Relaxed surfaces of Cu5Na5O6F2 (P21/m)

Miller indices refer to the conventional cell with roughly a = 6.3 Å, b = 2.9 Å, c = 22.7 Å, beta = 90.3°. A slab's termination, or an adsorbate's site, needn't be the most stable one. Unless it was free, the lattice is the bulk crystal's, which may come from another functional.

A (001) slab (10 Cu, 4 F, 10 Na and 12 O atoms, net moment 4 μB), relaxed in r2SCAN with the first 18 atoms held:
36
Lattice="2.91 0 0 0 6.2691 0 0 0 35.5369" pbc="T T F"
Na 0.728 1.007 6.194
O 2.183 2.812 6.513
Cu 0.728 4.153 6.559
O 2.183 5.493 6.591
Cu 2.183 2.559 8.332
Cu 2.183 5.722 8.418
O 2.183 2.329 10.148
Cu 0.728 0.998 10.207
O 2.183 5.932 10.257
Na 0.728 4.111 10.483
F 0.728 4.114 12.706
Na 2.183 5.731 12.737
Na 2.183 2.529 12.779
F 0.728 1.008 12.902
F 2.183 5.664 15.042
Na 0.728 0.941 15.206
F 2.183 2.558 15.238
Na 0.728 4.144 15.164
Na 2.183 2.561 17.462
O 0.728 0.741 17.686
Cu 2.183 5.674 17.736
O 0.728 4.343 17.794
Cu 0.728 0.984 19.506
Cu 0.728 4.14 19.629
O 0.728 1.262 21.299
Cu 2.183 2.568 21.423
O 0.728 3.899 21.459
Na 2.183 5.757 21.787
O 2.183 5.929 24.038
Cu 0.728 0.856 24.234
Na 0.728 3.984 24.232
O 2.183 2.059 24.372
O 0.728 4.211 26.613
Na 2.183 2.236 26.746
Cu 2.183 5.408 26.764
O 0.728 0.324 26.891

A (001) slab with O added as an adsorbate (30 Cu, 12 F, 30 Na and 37 O atoms, net moment 12 μB), relaxed in r2SCAN with the first 54 atoms held:
109
Lattice="2.91 6.2691 0 -5.82 6.2691 0 0 0 35.5369" pbc="T T F"
Na -5.093 7.276 6.194
Na -2.183 7.276 6.194
Na 0.728 7.276 6.194
O -0.728 2.812 6.513
O -3.638 9.081 6.513
O -0.728 9.081 6.513
Cu -2.183 4.153 6.559
Cu 0.728 4.153 6.559
O -3.638 5.493 6.591
O -0.728 5.493 6.591
O 2.183 5.493 6.591
Cu -2.183 10.422 6.559
Cu -0.728 2.559 8.332
Cu -3.638 8.828 8.332
Cu -0.728 8.828 8.332
Cu -3.638 5.722 8.418
Cu -0.728 5.722 8.418
Cu 2.183 5.722 8.418
O -0.728 2.329 10.148
O -3.638 8.598 10.148
O -0.728 8.598 10.148
Cu -5.093 7.267 10.207
Cu -2.183 7.267 10.207
Cu 0.728 7.267 10.207
O -3.638 5.932 10.257
O -0.728 5.932 10.257
O 2.183 5.932 10.257
Na -2.183 4.111 10.483
Na 0.728 4.111 10.483
Na -2.183 10.38 10.483
F -2.183 4.114 12.706
F 0.728 4.114 12.706
Na -3.638 5.731 12.737
Na -0.728 5.731 12.737
Na 2.183 5.731 12.737
F -2.183 10.383 12.706
Na -0.728 2.529 12.779
Na -3.638 8.798 12.779
Na -0.728 8.798 12.779
F -5.093 7.277 12.902
F -2.183 7.277 12.902
F 0.728 7.277 12.902
F -3.638 5.664 15.042
F -0.728 5.664 15.042
F 2.183 5.664 15.042
F -0.728 2.558 15.238
Na -2.183 4.144 15.164
Na 0.728 4.144 15.164
Na -5.093 7.21 15.206
Na -2.183 7.21 15.206
Na 0.728 7.21 15.206
F -3.638 8.828 15.238
F -0.728 8.828 15.238
Na -2.183 10.413 15.164
Na -0.728 2.563 17.461
Na -3.637 8.831 17.46
Na -0.727 8.832 17.462
Cu -3.637 5.676 17.735
Cu -0.727 5.677 17.733
Cu 2.183 5.677 17.73
O -5.092 7.012 17.683
O -2.182 7.012 17.684
O 0.728 7.013 17.684
O -2.182 4.345 17.8
O 0.727 4.346 17.782
O -2.182 10.615 17.787
Cu -5.093 7.254 19.503
Cu -2.183 7.253 19.504
Cu 0.729 7.255 19.504
Cu -2.182 4.147 19.636
Cu 0.728 4.146 19.616
Cu -2.182 10.415 19.623
O -5.092 7.535 21.296
O -2.184 7.534 21.296
O 0.729 7.537 21.296
Cu -0.724 2.573 21.422
O 0.729 3.904 21.442
Cu -3.638 8.844 21.415
Cu -0.729 8.84 21.419
O -2.183 3.906 21.469
O -2.182 10.173 21.451
Na -3.643 5.767 21.791
Na -0.719 5.765 21.795
Na 2.181 5.758 21.794
O 2.19 5.942 24.042
Na -2.184 3.956 24.078
O -3.64 5.921 24.051
O -0.731 5.914 24.052
Cu -5.086 7.137 24.233
Cu -2.184 7.112 24.246
Cu 0.726 7.13 24.238
Na -2.189 10.255 24.249
Na 0.745 4.019 24.328
O -0.72 2.084 24.355
O -3.625 8.329 24.402
O -0.745 8.321 24.351
O -2.63 4.026 26.47
O -2.248 10.552 26.625
Na -0.629 2.163 26.723
O 0.869 4.284 26.728
Na -0.8 8.333 26.742
Cu -3.718 5.445 26.766
Cu 2.227 5.519 26.805
Na -3.598 8.53 26.825
O -2.157 6.524 26.941
O -5.062 6.702 26.94
O 0.8 6.719 26.883
Cu -0.549 5.453 26.998
O -1.604 4.057 27.412

A (001) slab (30 Cu, 12 F, 30 Na and 36 O atoms, net moment 11.9 μB), relaxed in r2SCAN with the first 54 atoms held:
108
Lattice="2.91 6.2691 0 -5.82 6.2691 0 0 0 35.5369" pbc="T T F"
Na -5.093 7.276 6.194
Na -2.183 7.276 6.194
Na 0.728 7.276 6.194
O -0.728 2.812 6.513
O -3.638 9.081 6.513
O -0.728 9.081 6.513
Cu -2.183 4.153 6.559
Cu 0.728 4.153 6.559
O -3.638 5.493 6.591
O -0.728 5.493 6.591
O 2.183 5.493 6.591
Cu -2.183 10.422 6.559
Cu -0.728 2.559 8.332
Cu -3.638 8.828 8.332
Cu -0.728 8.828 8.332
Cu -3.638 5.722 8.418
Cu -0.728 5.722 8.418
Cu 2.183 5.722 8.418
O -0.728 2.329 10.148
O -3.638 8.598 10.148
O -0.728 8.598 10.148
Cu -5.093 7.267 10.207
Cu -2.183 7.267 10.207
Cu 0.728 7.267 10.207
O -3.638 5.932 10.257
O -0.728 5.932 10.257
O 2.183 5.932 10.257
Na -2.183 4.111 10.483
Na 0.728 4.111 10.483
Na -2.183 10.38 10.483
F -2.183 4.114 12.706
F 0.728 4.114 12.706
Na -3.638 5.731 12.737
Na -0.728 5.731 12.737
Na 2.183 5.731 12.737
F -2.183 10.383 12.706
Na -0.728 2.529 12.779
Na -3.638 8.798 12.779
Na -0.728 8.798 12.779
F -5.093 7.277 12.902
F -2.183 7.277 12.902
F 0.728 7.277 12.902
F -3.638 5.664 15.042
F -0.728 5.664 15.042
F 2.183 5.664 15.042
F -0.728 2.558 15.238
Na -2.183 4.144 15.164
Na 0.728 4.144 15.164
Na -5.093 7.21 15.206
Na -2.183 7.21 15.206
Na 0.728 7.21 15.206
F -3.638 8.828 15.238
F -0.728 8.828 15.238
Na -2.183 10.413 15.164
Na -0.731 2.56 17.46
Na -3.641 8.829 17.46
Na -0.73 8.829 17.46
Cu -3.641 5.674 17.734
Cu -0.732 5.674 17.734
Cu 2.179 5.674 17.733
O -5.097 7.01 17.686
O -2.187 7.01 17.686
O 0.723 7.01 17.687
O -2.187 4.342 17.789
O 0.723 4.342 17.788
O -2.187 10.611 17.788
Cu -5.084 7.257 19.505
Cu -2.174 7.257 19.506
Cu 0.737 7.257 19.506
Cu -2.174 4.145 19.625
Cu 0.736 4.145 19.623
Cu -2.174 10.414 19.623
O -5.071 7.54 21.299
O -2.161 7.54 21.299
O 0.749 7.54 21.3
Cu -0.707 2.578 21.419
Cu -3.617 8.847 21.418
Cu -0.707 8.847 21.419
O -2.162 3.908 21.454
O 0.749 3.907 21.453
O -2.162 10.176 21.453
Na -3.617 5.765 21.795
Na -0.706 5.766 21.797
Na 2.203 5.765 21.796
O -3.636 5.933 24.05
O -0.724 5.933 24.052
O 2.186 5.933 24.051
Cu -5.089 7.131 24.247
Cu -2.18 7.13 24.248
Cu 0.731 7.13 24.248
Na -2.18 3.993 24.251
Na 0.729 3.993 24.253
Na -2.179 10.26 24.255
O -0.723 2.065 24.39
O -3.635 8.334 24.393
O -0.724 8.334 24.39
O -2.185 4.221 26.63
O 0.724 4.221 26.631
O -2.187 10.489 26.634
Na -0.728 2.246 26.757
Cu -3.641 5.418 26.783
Cu -0.73 5.419 26.781
Cu 2.18 5.418 26.783
Na -3.64 8.517 26.759
Na -0.728 8.511 26.755
O -5.096 6.601 26.914
O -2.185 6.6 26.916
O 0.725 6.603 26.91

A (001) slab with O2H added as an adsorbate (30 Cu, 12 F, 1 H, 30 Na and 38 O atoms, net moment 11 μB), relaxed in r2SCAN with the first 54 atoms held:
111
Lattice="2.91 6.2691 0 -5.82 6.2691 0 0 0 35.5369" pbc="T T F"
O -5.093 6.591 6.149
O -2.183 6.591 6.149
O 0.728 6.591 6.149
Na -0.728 2.234 6.292
Cu -3.638 5.406 6.277
Cu -0.728 5.406 6.277
Cu 2.183 5.406 6.277
Na -3.638 8.503 6.292
Na -0.728 8.503 6.292
O -2.183 4.209 6.427
O 0.728 4.209 6.427
O -2.183 10.478 6.427
O -0.728 2.057 8.665
O -3.638 8.326 8.665
O -0.728 8.326 8.665
Na -2.183 3.983 8.808
Na 0.728 3.983 8.808
Cu -5.093 7.123 8.804
Cu -2.183 7.123 8.804
Cu 0.728 7.123 8.804
Na -2.183 10.252 8.808
O -3.638 5.928 9.001
O -0.728 5.928 9.001
O 2.183 5.928 9.001
Na -3.638 5.759 11.253
Na -0.728 5.759 11.253
Na 2.183 5.759 11.253
Cu -0.728 2.568 11.614
O -2.183 3.901 11.575
O 0.728 3.901 11.575
Cu -3.638 8.837 11.614
Cu -0.728 8.837 11.614
O -2.183 10.17 11.575
O -5.093 7.531 11.737
O -2.183 7.531 11.737
O 0.728 7.531 11.737
Cu -2.183 4.14 13.406
Cu 0.728 4.14 13.406
Cu -2.183 10.409 13.406
Cu -5.093 7.254 13.531
Cu -2.183 7.254 13.531
Cu 0.728 7.254 13.531
O -2.183 4.344 15.241
O 0.728 4.344 15.241
O -2.183 10.613 15.241
Cu -3.638 5.674 15.301
Cu -0.728 5.674 15.301
Cu 2.183 5.674 15.301
O -5.093 7.01 15.351
O -2.183 7.01 15.351
O 0.728 7.01 15.351
Na -0.728 2.561 15.576
Na -3.638 8.83 15.576
Na -0.728 8.83 15.576
F -0.726 2.557 17.798
Na -5.09 7.211 17.83
Na -2.181 7.211 17.834
Na 0.729 7.21 17.83
F -3.635 8.827 17.798
F -0.726 8.827 17.799
Na -2.181 4.14 17.882
Na 0.729 4.14 17.88
Na -2.18 10.41 17.882
F -3.635 5.663 17.992
F -0.726 5.663 17.988
F 2.185 5.663 17.986
F -5.088 7.273 20.13
F -2.179 7.272 20.137
F 0.729 7.272 20.13
Na -0.725 2.528 20.276
F -2.18 4.119 20.336
F 0.731 4.118 20.323
Na -3.635 5.73 20.296
Na -0.725 5.729 20.292
Na 2.186 5.73 20.29
Na -3.634 8.797 20.276
Na -0.724 8.797 20.281
F -2.178 10.387 20.335
Na -2.18 4.129 22.567
Na 0.732 4.123 22.551
Na -2.177 10.388 22.566
O -0.723 2.32 22.792
O -3.635 5.927 22.834
O -0.722 5.929 22.828
O 2.187 5.929 22.796
Cu -5.089 7.259 22.797
Cu -2.178 7.259 22.823
Cu 0.732 7.26 22.799
O -3.634 8.589 22.821
O -0.722 8.591 22.833
Cu -0.724 2.522 24.621
Cu 2.187 5.728 24.627
Cu -3.65 5.742 24.669
Cu -0.706 5.748 24.662
Cu -3.648 8.771 24.654
Cu -0.708 8.78 24.667
O -0.727 2.831 26.406
O 2.186 5.417 26.414
Cu -2.176 4.136 26.462
Cu 0.731 4.122 26.455
O -3.64 5.455 26.476
O -0.715 5.466 26.468
O -3.637 9.055 26.457
O -0.717 9.069 26.473
Cu -2.18 10.388 26.462
Na -2.18 7.263 26.91
Na -5.153 7.269 27.226
Na 0.807 7.269 27.186
O -0.768 0.89 29.052
O 0.062 2.008 29.346
H 0.17 1.935 30.303

A (001) slab with O2H added as an adsorbate (30 Cu, 12 F, 1 H, 30 Na and 38 O atoms, net moment 12.2 μB), relaxed in r2SCAN with the first 54 atoms held:
111
Lattice="2.91 6.2691 0 -5.82 6.2691 0 0 0 35.5369" pbc="T T F"
Na -5.093 7.276 6.194
Na -2.183 7.276 6.194
Na 0.728 7.276 6.194
O -0.728 2.812 6.513
O -3.638 9.081 6.513
O -0.728 9.081 6.513
Cu -2.183 4.153 6.559
Cu 0.728 4.153 6.559
O -3.638 5.493 6.591
O -0.728 5.493 6.591
O 2.183 5.493 6.591
Cu -2.183 10.422 6.559
Cu -0.728 2.559 8.332
Cu -3.638 8.828 8.332
Cu -0.728 8.828 8.332
Cu -3.638 5.722 8.418
Cu -0.728 5.722 8.418
Cu 2.183 5.722 8.418
O -0.728 2.329 10.148
O -3.638 8.598 10.148
O -0.728 8.598 10.148
Cu -5.093 7.267 10.207
Cu -2.183 7.267 10.207
Cu 0.728 7.267 10.207
O -3.638 5.932 10.257
O -0.728 5.932 10.257
O 2.183 5.932 10.257
Na -2.183 4.111 10.483
Na 0.728 4.111 10.483
Na -2.183 10.38 10.483
F -2.183 4.114 12.706
F 0.728 4.114 12.706
Na -3.638 5.731 12.737
Na -0.728 5.731 12.737
Na 2.183 5.731 12.737
F -2.183 10.383 12.706
Na -0.728 2.529 12.779
Na -3.638 8.798 12.779
Na -0.728 8.798 12.779
F -5.093 7.277 12.902
F -2.183 7.277 12.902
F 0.728 7.277 12.902
F -3.638 5.664 15.042
F -0.728 5.664 15.042
F 2.183 5.664 15.042
F -0.728 2.558 15.238
Na -2.183 4.144 15.164
Na 0.728 4.144 15.164
Na -5.093 7.21 15.206
Na -2.183 7.21 15.206
Na 0.728 7.21 15.206
F -3.638 8.828 15.238
F -0.728 8.828 15.238
Na -2.183 10.413 15.164
Na -0.727 2.561 17.462
Na -3.636 8.83 17.463
Na -0.727 8.83 17.463
Cu -3.637 5.675 17.736
Cu -0.727 5.675 17.736
Cu 2.183 5.675 17.735
O -5.092 7.011 17.685
O -2.182 7.011 17.692
O 0.728 7.011 17.685
O -2.182 4.344 17.789
O 0.728 4.344 17.791
O -2.182 10.613 17.791
Cu -5.09 7.254 19.505
Cu -2.182 7.251 19.513
Cu 0.726 7.254 19.505
Cu -2.182 4.143 19.624
Cu 0.727 4.14 19.626
Cu -2.181 10.409 19.625
O -5.091 7.531 21.298
O -2.182 7.528 21.309
O 0.727 7.531 21.299
Cu -0.727 2.569 21.425
Cu -3.637 8.838 21.424
Cu -0.726 8.839 21.426
O -2.181 3.901 21.452
O 0.728 3.9 21.455
O -2.182 10.168 21.454
Na -3.64 5.75 21.8
Na -0.724 5.752 21.793
Na 2.184 5.757 21.773
O 2.179 5.943 24.017
O -3.63 5.941 24.063
O -0.726 5.952 24.053
Na 0.728 3.996 24.214
Cu -5.097 7.133 24.228
Cu 0.734 7.144 24.215
Cu -2.18 7.153 24.188
Na -2.191 10.268 24.231
O -0.723 2.071 24.342
Na -2.165 4.009 24.277
O -3.645 8.338 24.346
O -0.72 8.352 24.35
O -2.103 4.23 26.626
O 0.733 4.214 26.57
O -2.272 10.423 26.574
Na -3.69 8.547 26.708
Na -0.67 8.638 26.704
Na -0.721 2.24 26.761
Cu -3.68 5.381 26.769
Cu -0.654 5.413 26.806
Cu 2.189 5.405 26.761
O -5.145 6.61 26.896
O 0.762 6.601 26.942
O -2.056 6.711 27.195
H -2.088 6.7 28.163
O -4.01 8.638 29.327
O -3.087 8.011 29.813

A (001) slab (30 Cu, 12 F, 30 Na and 36 O atoms, net moment 11.9 μB), relaxed in r2SCAN with the first 54 atoms held:
108
Lattice="2.91 6.2691 0 -5.82 6.2691 0 0 0 35.5369" pbc="T T F"
O -5.093 6.591 6.149
O -2.183 6.591 6.149
O 0.728 6.591 6.149
Na -0.728 2.234 6.292
Cu -3.638 5.406 6.277
Cu -0.728 5.406 6.277
Cu 2.183 5.406 6.277
Na -3.638 8.503 6.292
Na -0.728 8.503 6.292
O -2.183 4.209 6.427
O 0.728 4.209 6.427
O -2.183 10.478 6.427
O -0.728 2.057 8.665
O -3.638 8.326 8.665
O -0.728 8.326 8.665
Na -2.183 3.983 8.808
Na 0.728 3.983 8.808
Cu -5.093 7.123 8.804
Cu -2.183 7.123 8.804
Cu 0.728 7.123 8.804
Na -2.183 10.252 8.808
O -3.638 5.928 9.001
O -0.728 5.928 9.001
O 2.183 5.928 9.001
Na -3.638 5.759 11.253
Na -0.728 5.759 11.253
Na 2.183 5.759 11.253
Cu -0.728 2.568 11.614
O -2.183 3.901 11.575
O 0.728 3.901 11.575
Cu -3.638 8.837 11.614
Cu -0.728 8.837 11.614
O -2.183 10.17 11.575
O -5.093 7.531 11.737
O -2.183 7.531 11.737
O 0.728 7.531 11.737
Cu -2.183 4.14 13.406
Cu 0.728 4.14 13.406
Cu -2.183 10.409 13.406
Cu -5.093 7.254 13.531
Cu -2.183 7.254 13.531
Cu 0.728 7.254 13.531
O -2.183 4.344 15.241
O 0.728 4.344 15.241
O -2.183 10.613 15.241
Cu -3.638 5.674 15.301
Cu -0.728 5.674 15.301
Cu 2.183 5.674 15.301
O -5.093 7.01 15.351
O -2.183 7.01 15.351
O 0.728 7.01 15.351
Na -0.728 2.561 15.576
Na -3.638 8.83 15.576
Na -0.728 8.83 15.576
F -0.727 2.561 17.798
Na -5.092 7.215 17.828
Na -2.182 7.215 17.828
Na 0.728 7.215 17.827
F -3.637 8.83 17.798
F -0.727 8.83 17.798
Na -2.182 4.148 17.854
Na 0.728 4.148 17.852
Na -2.182 10.417 17.853
F -3.637 5.669 17.986
F -0.727 5.669 17.986
F 2.183 5.669 17.986
F -5.091 7.276 20.14
F -2.181 7.276 20.14
F 0.729 7.276 20.14
Na -0.726 2.533 20.252
F -2.181 4.121 20.313
F 0.729 4.121 20.313
Na -3.636 5.731 20.277
Na -0.726 5.731 20.277
Na 2.184 5.731 20.277
Na -3.636 8.802 20.252
Na -0.726 8.802 20.253
F -2.181 10.39 20.313
Na -2.181 4.123 22.527
Na 0.729 4.123 22.527
Na -2.181 10.393 22.527
O -0.726 2.329 22.809
O -3.636 5.923 22.807
O -0.726 5.923 22.807
O 2.184 5.923 22.806
Cu -5.091 7.261 22.799
Cu -2.181 7.261 22.8
Cu 0.729 7.261 22.8
O -3.636 8.598 22.81
O -0.726 8.599 22.811
Cu -0.726 2.547 24.635
Cu -3.634 5.707 24.633
Cu -0.727 5.707 24.633
Cu 2.184 5.705 24.632
Cu -3.634 8.815 24.636
Cu -0.727 8.814 24.637
Cu 0.729 4.126 26.449
Cu -2.18 10.396 26.45
O -0.726 2.785 26.457
Cu -2.181 4.126 26.45
O -3.635 5.467 26.456
O -0.726 5.467 26.455
O 2.184 5.468 26.454
O -3.635 9.055 26.458
O -0.726 9.055 26.459
Na -5.09 7.261 26.805
Na -2.18 7.261 26.821
Na 0.728 7.261 26.808
